Relaxed point defects in HfTiO4 (P-1)

Each is one defect in a periodic cell, named by the atoms that it adds and removes. Nearby atoms may have rearranged, and its site needn't be the most stable one. Unless it was free, the lattice is the bulk crystal's, which may come from another functional.

One interstitial Sc atom (Hf16O64ScTi16, charge +3), loosely relaxed in r2SCAN:
97
Lattice="-0.5554 -1.0788 10.6382 9.4808 -0.6269 5.44 -0.9285 9.4803 5.4822" pbc="T T T"
Hf -0.037 1.229 1.168
O 1.358 0.026 2.023
O 0.952 2.302 3.221
Ti 2.106 0.735 3.746
O 5.665 -0.161 4.728
O 0.796 -0.11 4.708
O 0.413 4.921 4.867
O 3.336 1.502 4.952
O 5.631 2.295 5.802
O 0.441 7.337 5.801
O 0.664 2.342 5.883
O 3.233 3.942 6.107
Hf -0.371 0.692 6.448
Hf 4.601 0.632 6.496
Hf -0.636 5.748 6.58
Hf 4.265 5.656 6.667
Ti 1.977 3.024 7.038
Ti 6.871 2.947 7.116
Ti 1.675 8.115 7.061
O 1.042 -0.488 7.344
O 5.935 -0.665 7.403
O 0.759 4.524 7.467
O 3.115 1.549 7.6
O 5.391 4.185 7.725
O 8.048 1.542 7.803
O 2.743 6.551 7.818
O 5.64 1.593 8.264
O 0.282 6.846 8.4
O 5.19 6.687 8.465
O 0.717 1.896 8.593
O 2.756 3.844 8.78
O 7.525 3.809 8.795
O 2.391 8.823 8.776
Ti 1.835 0.212 8.956
Ti 1.429 5.487 9.004
Ti 6.709 0.133 9.057
Ti 6.337 5.271 9.222
Hf 4.438 2.711 9.343
Hf 8.868 2.561 9.719
Hf 3.722 7.558 9.678
O 0.548 -0.585 10.005
O 5.404 -0.652 10.066
O 3.056 1.241 10.139
O 0.243 4.328 10.071
Sc 1.704 2.874 10.205
O 5.093 4.384 10.289
O 7.886 0.9 10.362
O 2.667 5.947 10.385
O 7.567 5.959 10.463
O 5.36 1.837 11.062
O 0.127 6.79 11.167
O 4.985 6.765 11.225
O 0.375 1.86 11.289
O 2.615 8.385 11.43
O 7.795 3.379 11.463
O 7.518 8.36 11.482
O 2.774 3.476 11.722
Hf 4.31 0.247 11.821
Hf -0.932 5.214 11.922
Hf 3.935 5.159 12.02
Ti 6.521 2.5 12.446
Ti 1.366 7.502 12.429
Ti 6.249 7.426 12.458
O 5.62 -1.094 12.698
Ti 1.544 2.486 12.923
O 5.212 3.836 12.929
O 0.297 3.949 12.966
O 2.819 1.028 13.059
O 7.726 1.012 13.133
O 7.33 5.947 13.197
O 2.445 6.034 13.182
O 5.265 1.201 13.681
O 4.903 6.19 13.82
O 0.015 6.33 13.763
O 7.26 3.331 14.084
O 7.053 8.295 14.107
O 2.162 8.365 14.075
O 2.357 3.367 14.301
Ti 6.339 -0.328 14.372
Ti 6.013 4.74 14.533
Ti 1.046 4.899 14.6
Hf 8.42 1.997 14.969
Hf 3.833 2.058 14.961
Hf 3.452 7.069 15.008
Hf 8.293 7.015 15.07
O 4.821 3.8 15.604
O 7.571 0.345 15.704
O 7.298 5.38 15.778
O 2.399 5.505 15.797
O 4.714 6.232 16.557
O 2.322 8.014 16.735
O 7.515 2.846 16.754
O 7.192 7.811 16.792
Ti 5.932 6.935 17.812
O 7.053 5.414 18.508
O 6.706 7.783 19.442
Hf 8.012 6.534 20.383

One interstitial Sc atom (Hf16O64ScTi16, charge +1), loosely relaxed in r2SCAN:
97
Lattice="-0.5554 -1.0788 10.6382 9.4808 -0.6269 5.44 -0.9285 9.4803 5.4822" pbc="T T T"
Hf -0.004 1.339 1.134
O 1.345 0.08 2.014
O 0.927 2.326 3.07
Ti 2.071 0.756 3.761
O 0.754 -0.094 4.705
O 0.402 4.966 4.69
O 5.608 -0.158 4.754
O 3.262 1.478 5.063
O 0.718 2.357 5.786
O 0.4 7.401 5.805
O 5.595 2.271 5.865
O 3.26 3.918 6.181
Hf -0.316 0.736 6.499
Hf -0.66 5.79 6.501
Hf 4.567 0.637 6.571
Hf 4.258 5.71 6.631
Ti 1.953 2.995 7.075
Ti 6.846 2.991 7.135
Ti 1.591 8.119 7.108
O 0.754 4.53 7.306
O 5.93 -0.601 7.429
O 1.028 -0.529 7.371
O 5.582 4.422 7.519
O 3.099 1.503 7.756
O 7.997 1.524 7.803
O 2.737 6.551 7.802
O 0.626 1.8 8.349
O 0.267 6.924 8.344
O 5.555 1.704 8.41
O 5.148 6.729 8.503
O 7.561 3.827 8.79
Ti 1.415 5.443 8.839
O 2.571 3.708 8.883
O 2.319 8.797 8.854
Ti 1.792 0.305 9.022
Ti 6.666 0.205 9.103
Ti 6.298 5.261 9.172
Hf 4.146 2.546 9.6
Hf 8.889 2.544 9.678
Hf 3.666 7.536 9.737
O -0.107 4.531 9.86
O 0.495 -0.557 10.011
O 5.389 -0.668 10.077
O 5.054 4.345 10.158
O 3.02 0.996 10.327
O 7.892 0.914 10.379
O 2.648 5.844 10.435
O 7.547 5.981 10.445
Sc 1.557 3.881 10.743
O 5.373 1.745 11.15
O 0.455 1.95 11.071
O 0.087 6.819 11.181
O 5.022 6.793 11.229
O 7.843 3.37 11.455
O 2.614 8.353 11.496
O 7.535 8.41 11.552
O 3.215 3.282 11.671
Hf 4.303 0.163 11.88
Hf -1.025 5.253 11.897
Hf 4.053 5.196 12.018
Ti 6.568 2.473 12.439
Ti 1.313 7.496 12.489
Ti 6.276 7.483 12.508
O 0.55 4.091 12.618
Ti 1.695 2.357 12.674
O 5.617 -1.101 12.755
O 5.405 3.95 12.806
O 7.681 0.97 13.12
O 2.845 0.875 13.164
O 2.485 6.005 13.167
O 7.349 5.961 13.188
O 0.012 6.298 13.748
O 5.243 1.217 13.757
O 4.909 6.208 13.827
O 7.192 3.235 14.138
O 2.082 8.335 14.137
O 2.347 3.266 14.216
O 6.977 8.278 14.189
Ti 6.313 -0.311 14.435
Ti 1.16 4.805 14.432
Ti 6.021 4.708 14.508
Hf 8.527 1.98 14.93
Hf 3.772 2.009 15.008
Hf 3.424 7.068 15.009
Hf 8.289 7.012 15.065
O 4.748 3.805 15.489
O 7.567 0.38 15.715
O 2.391 5.447 15.724
O 7.214 5.436 15.797
O 4.699 6.262 16.566
O 7.535 2.828 16.786
O 2.353 7.897 16.801
O 7.201 7.848 16.867
Ti 5.931 6.967 17.839
O 7.037 5.468 18.531
O 6.66 7.774 19.516
Hf 8.023 6.533 20.373

One interstitial Sc atom (Hf16O64ScTi16, charge +2, atomic moments summing to 0.9 μB), loosely relaxed in r2SCAN:
97
Lattice="-0.5554 -1.0788 10.6382 9.4808 -0.6269 5.44 -0.9285 9.4803 5.4822" pbc="T T T"
Hf -0.037 1.235 1.158
O 1.359 0.053 2.026
O 0.958 2.317 3.222
Ti 2.096 0.745 3.755
O 5.664 -0.152 4.732
O 0.787 -0.111 4.705
O 0.418 4.927 4.86
O 3.328 1.51 4.964
O 5.621 2.298 5.811
O 0.444 7.355 5.782
O 0.669 2.327 5.875
O 3.234 3.947 6.102
Hf 4.598 0.633 6.502
Hf -0.373 0.684 6.453
Hf -0.615 5.758 6.587
Hf 4.268 5.665 6.667
Ti 1.972 3.029 7.028
Ti 6.854 2.944 7.132
Ti 1.652 8.109 7.077
O 5.946 -0.657 7.398
O 1.04 -0.484 7.353
O 0.747 4.498 7.45
O 3.111 1.54 7.61
O 5.412 4.205 7.712
O 8.046 1.531 7.811
O 2.774 6.6 7.807
O 5.632 1.587 8.275
O 0.259 6.888 8.33
O 5.198 6.688 8.475
O 0.716 1.904 8.596
O 2.815 3.825 8.753
O 7.525 3.794 8.809
O 2.38 8.836 8.795
Ti 1.829 0.238 8.975
Ti 1.493 5.468 8.993
Ti 6.716 0.126 9.057
Ti 6.342 5.266 9.221
Hf 4.423 2.683 9.373
Hf 8.875 2.563 9.726
Hf 3.722 7.566 9.682
O 0.537 -0.582 10.003
O 5.402 -0.653 10.063
O 0.141 4.323 10.118
O 3.04 1.239 10.16
Sc 1.666 2.969 10.166
O 5.102 4.372 10.285
O 7.885 0.9 10.366
O 2.709 5.958 10.418
O 7.576 5.955 10.455
O 5.361 1.82 11.083
O 0.123 6.809 11.168
O 5.004 6.769 11.223
O 0.402 1.849 11.291
O 2.616 8.393 11.442
O 7.803 3.375 11.475
O 7.529 8.353 11.487
O 2.787 3.47 11.701
Hf 4.306 0.231 11.824
Hf -0.916 5.197 11.891
Hf 3.937 5.168 12.014
Ti 6.522 2.5 12.449
Ti 1.358 7.506 12.438
Ti 6.257 7.422 12.46
O 5.623 -1.096 12.701
Ti 1.561 2.471 12.88
O 5.209 3.84 12.924
O 0.308 3.943 12.952
O 2.827 1.019 13.067
O 7.723 1.009 13.14
O 7.305 5.923 13.182
O 2.445 6.035 13.186
O 5.265 1.198 13.694
O 4.892 6.202 13.819
O 0.02 6.323 13.751
O 7.234 3.319 14.097
O 7.054 8.279 14.114
O 2.15 8.366 14.085
O 2.357 3.357 14.281
Ti 6.343 -0.329 14.373
Ti 6.002 4.748 14.525
Ti 1.06 4.884 14.575
Hf 8.416 2.014 14.989
Hf 3.825 2.064 14.962
Hf 8.319 6.987 15.045
Hf 3.436 7.07 15.017
O 4.812 3.803 15.594
O 7.568 0.342 15.71
O 7.287 5.383 15.769
O 2.401 5.489 15.784
O 4.711 6.235 16.56
O 2.325 8.002 16.744
O 7.486 2.834 16.769
O 7.189 7.812 16.798
Ti 5.944 6.922 17.813
O 7.056 5.406 18.497
O 6.705 7.775 19.447
Hf 8.02 6.524 20.373
